Relaxed structures from a DFT study of an interstitial O2 molecule in amorphous In-Ga-Zn oxide (In:Ga:Zn = 1:3:2)

They can include metastable forms and reference structures, such as a clean host or a free molecule. Learned potentials proposed many of the starting structures, and made any amorphous part.

A periodic cell (Ga36In12O98Zn24, charge -2), relaxed in HSE06:
170
Lattice="12.777 0 0 0 12.777 0 0 0 12.777" pbc="T T T"
O 7.54 0.826 0.061
O 10.227 9.041 0.214
O 10.484 1.113 0.345
Ga 6.888 2.561 0.285
O 2.772 7.264 0.287
O 0.554 9.439 0.298
O 0.707 12.644 0.315
O 8.789 11.29 0.415
Ga 2.336 5.153 0.782
O 5.15 8.475 0.768
O 3.656 1.024 0.996
O 1.372 3.27 1.013
O 3.163 10.228 1.071
Zn 1.364 11.025 1.113
In 11.725 5.711 1.247
O 9.757 6.29 1.235
Zn 1.708 1.185 1.309
Zn 8.216 5.078 1.307
O 5.801 11.491 1.342
Ga 7.446 12.268 1.299
Ga 6.762 7.912 1.645
Ga 3.47 8.495 1.583
O 6.603 6.059 1.672
O 3.772 4.705 1.82
O 0.951 5.942 1.811
Zn 4.3 2.776 1.884
Zn 11.373 0.641 2.012
O 6.273 2.62 2.044
In 9.753 10.005 2.026
In 4.053 12.045 2.335
O 11.217 11.527 2.41
Ga 0.398 3.372 2.599
O 11.47 4.044 2.626
O 8.042 8.963 2.614
O 0.3 1.528 2.722
O 8.605 3.909 2.792
O 1.986 12.132 2.857
O 8.1 11.984 2.983
In 4.993 5.906 3.11
O 3.282 7.513 3.095
O 11.238 9.104 3.314
O 10.208 1.393 3.388
Ga 10.083 3.168 3.531
Ga 7.086 3.263 3.596
O 6.005 7.835 3.553
O 3.426 2.365 3.654
O 3.861 10.368 3.702
O 5.287 0.095 3.847
In 1.492 6.421 3.893
Ga 11.833 10.76 3.948
O 1.175 4.207 4.011
O 12.142 6.53 4.159
Ga 6.718 11.842 4.192
Zn 1.174 0.772 4.268
O 5.922 4.487 4.297
Zn 9.335 0.137 4.442
Zn 4.481 8.731 4.372
Ga 7.528 8.718 4.461
Ga 2.414 11.082 4.522
Ga 2.865 3.779 4.635
Ga 10.862 7.959 4.724
O 0.677 10.454 4.668
O 3.442 5.499 4.863
Zn 4.255 1.241 5.025
O 9.264 9.162 5.027
O 7.79 2.474 5.1
O 6.555 10.25 5.133
O 10.365 3.679 5.3
Ga 11.486 5.199 5.293
O 10.825 11.725 5.327
O 2.638 0.031 5.422
O 10.06 6.416 5.442
O 7.748 12.578 5.576
O 12.708 1.279 5.734
O 1.625 7.402 5.729
O 7.341 7.539 6.001
Zn 6.108 4.497 6.202
O 4.516 8.172 6.207
Zn 0.827 9.1 6.161
O 2.458 3.079 6.295
O 11.494 8.897 6.265
Ga 10.079 10.244 6.347
O 2.688 10.404 6.321
O 5.322 2.291 6.373
Ga 6.95 1.293 6.476
Ga 0.626 2.804 6.524
O 12.692 4.538 6.508
Ga 9.037 3.391 6.638
Ga 8.746 6.537 6.694
O 7.948 4.875 6.799
In 3.191 6.513 6.811
Ga 11.815 0.074 6.948
Ga 6.9 10.985 6.89
Ga 6.027 7.736 7.242
Ga 2.374 12.116 7.215
O 5.209 5.812 7.453
Ga 3.852 9.543 7.49
O 8.586 10.563 7.454
O 6.105 12.542 7.51
O 8.264 1.983 7.557
Zn 3.817 2.604 7.641
O 0.595 12.027 7.642
O 5.798 9.683 7.859
O 11.034 11.199 7.87
O 9.552 7.464 8.024
O 10.901 1.132 8.15
O 0.638 9.108 8.133
O 3.042 0.828 8.17
O 10.259 3.877 8.24
Zn 11.388 8.05 8.156
O 0.524 2.507 8.311
Zn 0.333 4.975 8.347
O 3.157 8.106 8.375
O 2.113 5.774 8.568
O 3.441 11.059 8.635
Ga 12.62 10.64 8.774
Zn 4.685 12.636 8.833
O 6.65 7.377 9.001
Zn 9.097 1.199 9.108
O 12.46 6.746 9.118
Ga 1.456 7.615 9.054
Ga 11.564 2.515 9.281
O 4.266 3.531 9.265
O 9.622 4.707 9.255
Ga 5.748 5.76 9.311
In 9.535 10.728 9.337
Zn 1.725 1.527 9.448
Zn 8.557 7.499 9.641
Zn 6.208 9.506 9.826
O 11.251 9.486 9.768
O 12.441 4.112 9.996
O 6.778 4.446 10.015
O 7.361 2.026 10.213
Zn 3.079 4.898 10.152
O 8.228 9.367 10.169
Ga 5.635 2.832 10.331
O 0.731 11.271 10.326
O 5.058 0.87 10.418
Ga 8.421 3.612 10.387
In 2.649 10.338 10.45
O 8.905 12.441 10.391
O 9.993 2.445 10.481
O 4.531 6.084 10.607
O 12.612 1.492 10.689
In 11.36 5.723 10.707
O 1.615 8.459 10.712
O 4.477 9.239 10.87
Zn 6.916 0.192 10.96
O 9.565 6.672 11.068
O 2.382 1.958 11.2
O 6.488 11.057 11.245
Ga 12.75 12.614 11.445
O 11.192 11.618 11.598
In 0.675 3.262 11.733
O 3.443 11.86 11.68
Ga 3.795 0.965 11.844
O 1.961 4.946 11.756
Zn 4.386 7.508 11.782
In 11.76 9.588 11.766
Zn 7.951 9.923 12.016
Ga 9.701 12.593 12.121
O 5.286 2.735 12.175
O 12.274 6.986 12.248
Zn 10.21 2.865 12.438
Ga 1.143 7.794 12.386
O 8.301 3.689 12.474
O 11.575 4.247 12.477
In 4.896 10.532 12.502
Ga 9.336 7.464 12.687
O 7.641 8.156 12.757

A periodic cell (Ga36In12O96Zn24), relaxed in r2SCAN:
168
Lattice="12.777 0 0 0 12.777 0 0 0 12.777" pbc="T T T"
O 10.132 8.997 0.027
O 7.374 0.776 0.071
O 10.325 1.161 0.345
O 2.74 7.242 0.332
O 0.462 9.462 0.341
Ga 6.723 2.488 0.361
O 8.781 11.273 0.373
O 0.576 12.67 0.405
Ga 2.358 5.215 0.787
O 5.119 8.427 0.786
O 3.092 10.186 1.01
O 3.631 0.97 1.061
O 1.442 3.2 1.101
O 9.726 6.252 1.214
Zn 1.247 11.006 1.188
Zn 8.189 5.043 1.345
Ga 7.415 12.195 1.282
Zn 1.693 1.099 1.432
In 11.715 5.732 1.369
O 5.807 11.344 1.374
O 6.57 6.008 1.64
Ga 6.758 7.853 1.572
Ga 3.453 8.514 1.657
O 3.754 4.685 1.835
Zn 11.423 0.522 1.89
Zn 4.136 2.747 1.926
O 0.962 5.862 1.871
In 9.752 9.916 1.924
O 6.109 2.588 2.091
O 11.33 11.373 2.201
In 4.003 11.928 2.276
O 8.036 8.88 2.541
Ga 0.422 3.341 2.648
O 11.47 3.984 2.619
O 0.256 1.491 2.798
O 8.569 3.797 2.755
O 1.92 12.061 2.831
O 8.084 11.86 2.953
In 4.969 5.88 3.099
O 3.281 7.463 3.127
O 11.19 8.953 3.235
O 10.213 1.225 3.278
Ga 10.081 2.998 3.374
Ga 7.015 3.216 3.562
O 6.002 7.768 3.554
O 3.77 10.239 3.633
O 3.344 2.333 3.708
Ga 11.833 10.621 3.804
O 5.24 12.715 3.809
In 1.506 6.393 3.918
O 1.09 4.16 4.144
O 12.132 6.426 4.094
Ga 6.681 11.693 4.141
O 6.003 4.534 4.333
Zn 9.321 12.749 4.34
Zn 1.052 0.751 4.355
Ga 7.522 8.572 4.403
Zn 4.522 8.713 4.404
Ga 2.356 11.018 4.49
O 0.644 10.322 4.63
Ga 2.826 3.752 4.701
Ga 10.848 7.833 4.684
Zn 4.208 1.094 4.948
O 3.456 5.466 4.88
O 7.749 2.273 4.951
O 10.67 11.46 5.037
O 9.219 8.887 5.059
O 6.553 10.102 5.117
O 10.345 3.523 5.168
Ga 11.49 5.037 5.194
O 10.076 6.265 5.39
O 2.535 12.763 5.376
O 7.713 12.418 5.555
O 1.55 7.315 5.798
O 12.653 1.308 5.873
O 7.282 7.291 6.018
Zn 6.27 5.02 6.117
Ga 8.821 3.198 6.185
O 4.52 8.141 6.222
Zn 0.792 9.051 6.156
Ga 10.083 10.156 6.222
O 5.321 1.989 6.269
O 11.468 8.808 6.266
O 2.71 10.395 6.306
O 2.455 3.178 6.413
Ga 6.939 1.105 6.503
Ga 0.662 2.797 6.679
O 12.474 4.406 6.652
Ga 8.823 6.455 6.678
O 8.073 4.752 6.83
In 3.192 6.495 6.831
Ga 6.992 10.903 6.853
Ga 11.938 0.249 7.247
Ga 2.428 12.099 7.208
Ga 6.048 7.779 7.289
O 8.332 1.923 7.426
O 8.666 10.386 7.41
Zn 3.991 2.587 7.489
O 5.211 5.845 7.537
Ga 3.85 9.526 7.497
O 6.317 12.428 7.686
O 5.832 9.655 7.85
O 11.077 11.379 7.795
O 0.687 12.074 7.756
O 3.248 0.787 8.036
O 9.667 7.146 8.108
O 0.673 9.143 8.123
Zn 11.384 8.063 8.163
O 10.908 1.339 8.341
Zn 0.289 5.159 8.295
O 0.688 2.273 8.447
O 3.19 8.089 8.412
O 2.095 5.79 8.583
O 3.465 11.026 8.653
Ga 12.641 10.672 8.767
Zn 4.772 12.531 8.82
Zn 9.038 1.446 9.148
O 6.693 7.421 9.068
Ga 1.484 7.674 9.087
O 12.482 6.828 9.21
O 4.007 3.318 9.307
In 9.555 10.868 9.275
Zn 2.286 1.768 9.395
Ga 11.824 2.47 9.441
Ga 5.741 5.863 9.39
Zn 8.628 7.547 9.64
O 11.245 9.55 9.667
Zn 6.242 9.504 9.831
O 12.454 4.158 9.895
O 6.653 4.399 9.956
Zn 3.016 4.907 10.128
O 8.32 9.402 10.107
O 7.287 1.999 10.229
Ga 5.496 2.728 10.308
O 9.858 3.07 10.317
O 5.003 0.812 10.408
O 0.707 11.278 10.391
O 8.913 12.586 10.352
In 2.657 10.365 10.492
Ga 8.138 3.624 10.689
O 4.476 6.052 10.651
In 11.514 5.749 10.848
O 1.589 8.505 10.758
Zn 6.886 0.137 10.941
O 4.485 9.196 10.854
O 12.304 1.618 11.035
O 9.551 6.456 11.002
O 6.529 11.005 11.221
O 2.267 1.767 11.277
O 11.171 11.662 11.541
Ga 12.767 12.658 11.472
In 11.754 9.643 11.702
O 3.478 11.836 11.745
O 1.949 4.91 11.77
Zn 4.352 7.497 11.822
Ga 3.801 0.925 11.921
In 0.729 3.209 11.863
Zn 8.03 9.851 11.977
Ga 9.676 12.588 12.104
O 5.149 2.664 12.164
Zn 10.316 2.865 12.315
O 12.283 7.005 12.359
Ga 1.133 7.862 12.447
O 11.638 4.267 12.508
In 4.932 10.457 12.493
O 8.128 3.646 12.58
Ga 9.304 7.353 12.6
O 7.599 8.054 12.64
